Relaxed structures: P-3m1 CaMg2Bi2(10-11) on P-4m2 InGaSb2(001) [zincblende (100)]

3 cells of CaMg2Bi2(10-11) on 6 of InGaSb2(001), with [2-1-1-3] along [010]; the film is strained by +0.9% and −4.8% in the plane and +1.2% along its normal. The learned potential PET-MAD placed the film on the substrate, for up to three pairs of terminations. DFT then relaxed up to 6 Å on each side of the interface, with the rest of the substrate held and the rest of the film rigid, and the same atoms of each slab alone.

The interface (42 Bi, 21 Ca, 24 Ga, 24 In, 42 Mg and 48 Sb atoms), relaxed in r2SCAN+rVV10:
201
Lattice="0 8.8893 0 -13.3339 -4.4447 0 0 0 64" pbc="T T F"
Ga -11.11 -2.22 7.504
Sb -6.661 -0.277 7.512
Sb -11.11 0.282 7.516
Sb -2.221 0.282 7.516
Ga -6.665 2.224 7.504
Sb -11.106 4.168 7.512
Sb -2.216 4.168 7.512
Sb -6.666 4.727 7.516
Ga -2.22 6.669 7.504
In -13.331 -4.441 9.298
In -8.887 0.003 9.298
In -4.445 0.004 9.301
In -8.889 4.449 9.301
In -4.442 4.448 9.298
In 0 4.449 9.301
Sb -13.329 -2.22 11.032
Sb -8.894 -2.218 11.033
Sb -8.884 2.225 11.032
Sb -4.45 2.226 11.033
Sb -4.439 6.67 11.032
Sb -0.005 6.671 11.033
Ga -11.112 -2.222 12.5
Ga -6.667 -2.222 12.5
Ga -11.112 2.222 12.5
Ga -6.667 2.222 12.5
Ga -2.222 2.222 12.5
Ga -2.222 6.667 12.5
Sb -11.112 0 13.987
Sb -6.667 0 13.987
Sb -2.222 0 13.987
Sb -11.112 4.445 13.987
Sb -6.667 4.445 13.987
Sb -2.222 4.445 13.987
In -8.889 0 15.694
In -4.445 0 15.694
In 0 0 15.694
In -8.889 4.445 15.694
In -4.445 4.445 15.694
In 0 4.445 15.694
Sb -8.889 -2.222 17.402
Sb -8.889 2.222 17.402
Sb -4.445 2.222 17.402
Sb 0 2.222 17.402
Sb -4.445 6.667 17.402
Sb 0 6.667 17.402
Ga -11.112 -2.222 18.889
Ga -6.667 -2.222 18.889
Ga -11.112 2.222 18.889
Ga -6.667 2.222 18.889
Ga -2.222 2.222 18.889
Ga -2.222 6.667 18.889
Sb -11.112 0 20.375
Sb -6.667 0 20.375
Sb -2.222 0 20.375
Sb -11.112 4.445 20.375
Sb -6.667 4.445 20.375
Sb -2.222 4.445 20.375
In -8.889 0 22.083
In -4.445 0 22.083
In 0 0 22.083
In -8.889 4.445 22.083
In -4.445 4.445 22.083
In 0 4.445 22.083
Sb -8.889 -2.222 23.79
Sb -8.889 2.222 23.79
Sb -4.445 2.222 23.79
Sb 0 2.222 23.79
Sb -4.445 6.667 23.79
Sb 0 6.667 23.79
Ga -11.112 -2.222 25.277
Ga -6.667 -2.222 25.277
Ga -11.112 2.222 25.277
Ga -6.667 2.222 25.277
Ga -2.222 2.222 25.277
Ga -2.222 6.667 25.277
Sb -6.687 -0.019 26.75
Sb -2.159 4.436 26.738
Sb -6.639 4.466 26.73
Sb -11.161 -0.022 26.763
Sb -2.178 0.03 26.8
Sb -11.093 4.452 26.761
In -8.927 -0.159 28.439
In -4.459 0.132 28.446
In -4.387 4.397 28.385
In -8.84 4.493 28.439
In -13.268 -4.344 28.532
In -0.017 4.3 28.549
Sb -8.538 2.152 30.012
Sb -4.324 6.684 30.093
Sb -0.129 6.682 30.105
Sb -4.812 2.337 30.25
Sb -9.272 -2.322 30.284
Sb -13.197 -2.224 30.459
Ga -10.963 1.77 30.748
Ga -6.785 -1.984 30.931
Ga -2.386 2.117 31.187
Mg -3.508 -0.913 32.604
Mg -7.925 1.26 32.624
Ca -4.654 4.516 32.837
Mg -12.773 2.366 32.898
Bi -10.646 0.306 33.225
Bi -6.267 -1.067 33.459
Ca -9.114 -2.614 33.637
Ca -0.057 3.16 33.738
Bi -1.935 5.833 33.66
Bi -2.898 1.707 33.883
Bi -11.868 4.808 34.002
Bi -7.35 3.622 34.116
Mg -10.012 2.787 34.845
Mg -5.64 1.483 34.911
Mg -1.146 8.472 34.901
Mg -6.327 -1.712 36.331
Mg -10.781 -0.117 36.262
Mg -1.934 5.672 36.463
Bi -9.018 -2.312 37.004
Bi -0.067 3.536 37.053
Bi -4.579 5.009 37.077
Ca -11.787 -3.761 37.352
Ca -7.37 3.705 37.432
Ca -2.881 2.195 37.474
Bi -5.71 0.804 37.746
Bi -10.155 2.285 37.746
Bi -1.266 8.211 37.746
Mg -8.367 0.118 38.513
Mg -12.812 1.599 38.513
Mg -3.922 7.526 38.513
Mg -9.046 -2.747 39.95
Mg -0.157 3.179 39.95
Mg -4.601 4.66 39.95
Bi -11.7 -3.433 40.717
Bi -2.811 2.493 40.717
Bi -7.255 3.975 40.717
Ca -1.175 -0.371 41.06
Ca -5.619 1.11 41.06
Ca -10.064 2.592 41.06
Bi -8.428 -0.274 41.404
Bi -12.873 1.208 41.404
Bi -3.984 7.134 41.404
Mg -11.085 -0.959 42.171
Mg -2.196 4.967 42.171
Mg -6.641 6.448 42.171
Mg -11.764 -3.825 43.608
Mg -2.875 2.102 43.608
Mg -7.32 3.583 43.608
Bi -1.084 -0.066 44.375
Bi -5.529 1.416 44.375
Bi -9.974 2.898 44.375
Ca -8.337 0.033 44.719
Ca -12.782 1.515 44.719
Ca -3.893 7.441 44.719
Bi -11.147 -1.351 45.063
Bi -2.257 4.576 45.063
Bi -6.702 6.057 45.063
Mg -0.47 2.408 45.83
Mg -4.914 3.89 45.83
Mg -9.359 5.371 45.83
Mg -5.593 1.024 47.267
Mg -10.038 2.506 47.267
Mg -1.148 8.432 47.267
Bi -3.803 -1.143 48.034
Bi -8.247 0.339 48.034
Bi -12.692 1.82 48.034
Ca -11.055 -1.044 48.377
Ca -2.166 4.882 48.377
Ca -6.611 6.363 48.377
Bi -0.531 2.017 48.721
Bi -4.976 3.498 48.721
Bi -9.42 4.98 48.721
Mg -3.188 1.331 49.488
Mg -7.632 2.812 49.488
Mg -12.077 4.294 49.488
Mg -8.311 -0.053 50.925
Mg -12.756 1.429 50.925
Mg -3.866 7.355 50.925
Bi -10.965 -0.738 51.692
Bi -2.076 5.188 51.692
Bi -6.521 6.669 51.692
Ca -0.448 2.347 52.1
Ca -4.893 3.829 52.1
Ca -9.338 5.311 52.1
Bi -3.269 0.931 52.369
Bi -7.714 2.412 52.369
Bi -12.159 3.894 52.369
Mg -5.927 0.227 53.216
Mg -10.372 1.708 53.216
Mg -1.483 7.634 53.216
Mg -11.082 -1.162 54.579
Mg -2.192 4.764 54.579
Mg -6.637 6.246 54.579
Bi -0.387 2.625 55.447
Bi -4.831 4.107 55.447
Bi -9.276 5.588 55.447
Ca -3.183 1.286 55.569
Ca -7.627 2.767 55.569
Ca -12.072 4.249 55.569
Bi -5.96 -0.095 56.161
Bi -10.405 1.387 56.161
Bi -1.516 7.313 56.161
Mg -8.629 -0.797 56.504
Mg -13.074 0.684 56.504
Mg -4.184 6.61 56.504

The strained slab of P-3m1 CaMg2Bi2(10-11) alone (42 Bi, 21 Ca and 42 Mg atoms), relaxed in r2SCAN+rVV10:
105
Lattice="0 8.8893 0 -13.3339 -4.4447 0 0 0 38.4" pbc="T T F"
Mg -3.622 -0.603 7.424
Mg -8.067 0.878 7.424
Mg -12.511 2.36 7.424
Bi -6.291 -1.317 7.766
Bi -10.736 0.165 7.766
Bi -1.846 6.091 7.766
Ca -9.059 -2.681 8.389
Bi -2.967 1.913 8.433
Ca -0.17 3.245 8.389
Bi -7.412 3.395 8.433
Ca -4.614 4.726 8.389
Bi -11.857 4.876 8.433
Mg -1.161 -0.223 9.345
Mg -5.606 1.259 9.345
Mg -10.051 2.74 9.345
Mg -6.307 -1.628 10.72
Mg -10.752 -0.147 10.72
Mg -1.863 5.779 10.72
Bi -8.968 -2.33 11.554
Bi -0.078 3.596 11.554
Bi -4.523 5.077 11.554
Ca -11.783 -3.744 11.828
Ca -2.893 2.182 11.828
Ca -7.338 3.664 11.828
Bi -5.71 0.822 12.226
Bi -10.155 2.304 12.226
Bi -1.265 8.23 12.226
Mg -8.367 0.136 12.993
Mg -12.811 1.618 12.993
Mg -3.922 7.544 12.993
Mg -9.046 -2.729 14.43
Mg -0.156 3.197 14.43
Mg -4.601 4.679 14.43
Bi -11.7 -3.414 15.197
Bi -2.81 2.512 15.197
Bi -7.255 3.993 15.197
Ca -1.174 -0.353 15.541
Ca -5.619 1.129 15.541
Ca -10.063 2.61 15.541
Bi -8.428 -0.255 15.885
Bi -12.873 1.227 15.885
Bi -3.983 7.153 15.885
Mg -11.085 -0.941 16.652
Mg -2.196 4.985 16.652
Mg -6.64 6.467 16.652
Mg -11.764 -3.806 18.089
Mg -2.874 2.12 18.089
Mg -7.319 3.602 18.089
Bi -1.084 -0.047 18.856
Bi -5.529 1.435 18.856
Bi -9.973 2.916 18.856
Ca -8.337 0.052 19.199
Ca -12.782 1.533 19.199
Ca -3.892 7.459 19.199
Bi -11.146 -1.332 19.543
Bi -2.257 4.594 19.543
Bi -6.702 6.076 19.543
Mg -0.469 2.427 20.31
Mg -4.914 3.908 20.31
Mg -9.358 5.39 20.31
Mg -5.593 1.043 21.747
Mg -10.037 2.525 21.747
Mg -1.148 8.451 21.747
Bi -3.802 -1.124 22.514
Bi -8.247 0.357 22.514
Bi -12.691 1.839 22.514
Ca -11.055 -1.026 22.858
Ca -2.166 4.901 22.858
Ca -6.61 6.382 22.858
Bi -0.53 2.035 23.202
Bi -4.975 3.517 23.202
Bi -9.42 4.998 23.202
Mg -3.187 1.349 23.969
Mg -7.632 2.831 23.969
Mg -12.076 4.312 23.969
Mg -8.311 -0.034 25.406
Mg -12.755 1.447 25.406
Mg -3.866 7.374 25.406
Bi -10.965 -0.72 26.173
Bi -2.075 5.206 26.173
Bi -6.52 6.688 26.173
Ca -0.448 2.366 26.58
Ca -4.893 3.847 26.58
Ca -9.337 5.329 26.58
Bi -3.269 0.949 26.849
Bi -7.713 2.431 26.849
Bi -12.158 3.912 26.849
Mg -5.927 0.245 27.697
Mg -10.372 1.727 27.697
Mg -1.482 7.653 27.697
Mg -11.081 -1.144 29.06
Mg -2.192 4.783 29.06
Mg -6.636 6.264 29.06
Bi -0.386 2.644 29.928
Bi -4.831 4.125 29.928
Bi -9.275 5.607 29.928
Ca -3.182 1.304 30.05
Ca -7.627 2.786 30.05
Ca -12.071 4.267 30.05
Bi -5.96 -0.077 30.642
Bi -10.405 1.405 30.642
Bi -1.515 7.331 30.642
Mg -8.629 -0.779 30.984
Mg -13.073 0.703 30.984
Mg -4.184 6.629 30.984

The interface (42 Bi, 21 Ca, 24 Ga, 24 In, 42 Mg and 48 Sb atoms), relaxed in r2SCAN+rVV10:
201
Lattice="0 8.8893 0 -13.3339 -4.4447 0 0 0 64" pbc="T T F"
In -8.892 0.01 7.627
In -0.002 0.01 7.627
In -4.447 4.455 7.627
Sb -8.891 -2.664 7.776
Sb -4.446 1.781 7.776
Sb -8.893 2.684 7.777
Sb -0.004 2.684 7.777
Sb -0.002 6.226 7.776
Sb -4.448 7.128 7.777
Ga -11.115 -2.218 9.321
Ga -6.673 -2.216 9.322
Ga -11.118 2.229 9.322
Ga -6.671 2.226 9.321
Ga -2.228 2.229 9.322
Ga -2.226 6.671 9.321
Sb -11.089 0.004 10.849
Sb -6.689 0.006 10.85
Sb -2.2 0.004 10.849
Sb -6.644 4.449 10.849
Sb -11.134 4.451 10.85
Sb -2.244 4.451 10.85
In -8.889 0 12.547
In -4.445 0 12.547
In 0 0 12.547
In -8.889 4.445 12.547
In -4.445 4.445 12.547
In 0 4.445 12.547
Sb -8.889 -2.222 14.255
Sb -8.889 2.222 14.255
Sb -4.445 2.222 14.255
Sb 0 2.222 14.255
Sb -4.445 6.667 14.255
Sb 0 6.667 14.255
Ga -11.112 -2.222 15.741
Ga -6.667 -2.222 15.741
Ga -11.112 2.222 15.741
Ga -6.667 2.222 15.741
Ga -2.222 2.222 15.741
Ga -2.222 6.667 15.741
Sb -11.112 0 17.228
Sb -6.667 0 17.228
Sb -2.222 0 17.228
Sb -11.112 4.445 17.228
Sb -6.667 4.445 17.228
Sb -2.222 4.445 17.228
In -8.889 0 18.936
In -4.445 0 18.936
In 0 0 18.936
In -8.889 4.445 18.936
In -4.445 4.445 18.936
In 0 4.445 18.936
Sb -8.889 -2.222 20.643
Sb -8.889 2.222 20.643
Sb -4.445 2.222 20.643
Sb 0 2.222 20.643
Sb -4.445 6.667 20.643
Sb 0 6.667 20.643
Ga -11.112 -2.222 22.13
Ga -6.667 -2.222 22.13
Ga -11.112 2.222 22.13
Ga -6.667 2.222 22.13
Ga -2.222 2.222 22.13
Ga -2.222 6.667 22.13
Sb -11.112 0 23.616
Sb -6.667 0 23.616
Sb -2.222 0 23.616
Sb -11.112 4.445 23.616
Sb -6.667 4.445 23.616
Sb -2.222 4.445 23.616
In -8.889 0 25.324
In -4.445 0 25.324
In 0 0 25.324
In -8.889 4.445 25.324
In -4.445 4.445 25.324
In 0 4.445 25.324
Sb -13.246 -2.21 26.977
Sb -8.781 -2.248 27.011
Sb -4.446 2.195 27.024
Sb -8.894 2.273 27.038
Sb -4.509 6.655 27.023
Sb -0.074 6.657 27.067
Ga -11.002 -2.279 28.428
Ga -2.131 2.149 28.412
Ga -11.148 2.419 28.505
Ga -6.64 -2.204 28.636
Ga -6.672 2.345 28.563
Ga -2.361 6.576 28.558
Sb -10.758 0.075 29.773
Sb -1.882 -0.106 30.017
Sb -6.963 0.082 30.047
Sb -2.723 4.17 30.076
Sb -11.531 4.63 30.14
Sb -6.363 4.468 30.214
In -0.029 4.276 30.594
In -4.355 0.861 30.941
In -8.976 4.552 31.231
Mg -1.35 7.137 32.445
Mg -10.14 0.609 32.462
Mg -6.017 -0.93 32.629
Bi -3.925 6.086 33.198
Bi -8.566 -1.688 33.378
Bi -12.889 0.287 33.441
Ca -11.406 -2.828 33.46
Ca -2.358 3.248 33.512
Ca -6.624 4.531 33.672
Bi -5.118 1.674 33.797
Bi -9.524 3.116 33.84
Bi -0.765 0.454 34.112
Mg -7.795 0.951 34.707
Mg -3.355 -0.409 34.787
Mg -12.285 2.788 34.797
Mg -4.02 5.628 36.117
Mg -8.514 -1.919 36.249
Mg -12.973 -0.357 36.255
Bi -11.178 -2.537 36.938
Bi -2.297 3.421 36.927
Bi -6.659 4.849 36.951
Ca -0.648 0.566 37.339
Ca -5.04 2.001 37.325
Ca -9.495 3.507 37.278
Bi -3.428 -0.843 37.632
Bi -7.873 0.639 37.632
Bi -12.318 2.12 37.632
Mg -6.085 -1.529 38.398
Mg -10.53 -0.047 38.398
Mg -1.64 5.879 38.398
Mg -11.209 -2.912 39.836
Mg -2.319 3.014 39.836
Mg -6.764 4.495 39.836
Bi -0.529 0.847 40.603
Bi -4.973 2.328 40.603
Bi -9.418 3.81 40.603
Ca -3.337 -0.536 40.946
Ca -7.782 0.945 40.946
Ca -12.226 2.427 40.946
Bi -6.146 -1.92 41.29
Bi -10.591 -0.438 41.29
Bi -1.702 5.488 41.29
Mg -8.803 -2.606 42.057
Mg -13.248 -1.124 42.057
Mg -4.359 4.802 42.057
Mg -0.593 0.455 43.494
Mg -5.037 1.937 43.494
Mg -9.482 3.418 43.494
Bi -3.247 -0.231 44.261
Bi -7.691 1.251 44.261
Bi -12.136 2.733 44.261
Ca -6.055 -1.614 44.604
Ca -10.5 -0.132 44.604
Ca -1.611 5.794 44.604
Bi -13.309 -1.516 44.949
Bi -4.42 4.411 44.949
Bi -8.864 5.892 44.949
Mg -11.521 -3.683 45.715
Mg -2.632 2.243 45.715
Mg -7.077 3.725 45.715
Mg -3.311 -0.622 47.153
Mg -7.755 0.859 47.153
Mg -12.2 2.341 47.153
Bi -5.965 -1.308 47.92
Bi -10.41 0.174 47.92
Bi -1.52 6.1 47.92
Ca -8.773 -2.691 48.263
Ca -13.218 -1.209 48.263
Ca -4.329 4.717 48.263
Bi -2.693 1.852 48.607
Bi -7.138 3.333 48.607
Bi -11.583 4.815 48.607
Mg -5.35 1.166 49.374
Mg -9.795 2.647 49.374
Mg -0.905 8.574 49.374
Mg -6.029 -1.699 50.811
Mg -10.474 -0.218 50.811
Mg -1.584 5.708 50.811
Bi -8.683 -2.385 51.578
Bi -13.128 -0.903 51.578
Bi -4.238 5.023 51.578
Ca -11.5 -3.744 51.986
Ca -2.611 2.182 51.986
Ca -7.056 3.664 51.986
Bi -5.432 0.766 52.255
Bi -9.876 2.247 52.255
Bi -0.987 8.173 52.255
Mg -8.09 0.062 53.102
Mg -12.534 1.543 53.102
Mg -3.645 7.469 53.102
Mg -8.799 -2.809 54.465
Mg -13.244 -1.327 54.465
Mg -4.355 4.599 54.465
Bi -11.438 -3.466 55.333
Bi -2.549 2.46 55.333
Bi -6.994 3.942 55.333
Ca -5.345 1.121 55.455
Ca -9.79 2.602 55.455
Ca -0.9 8.528 55.455
Bi -8.123 -0.26 56.047
Bi -12.568 1.221 56.047
Bi -3.678 7.148 56.047
Mg -10.792 -0.962 56.389
Mg -1.902 4.964 56.389
Mg -6.347 6.446 56.389
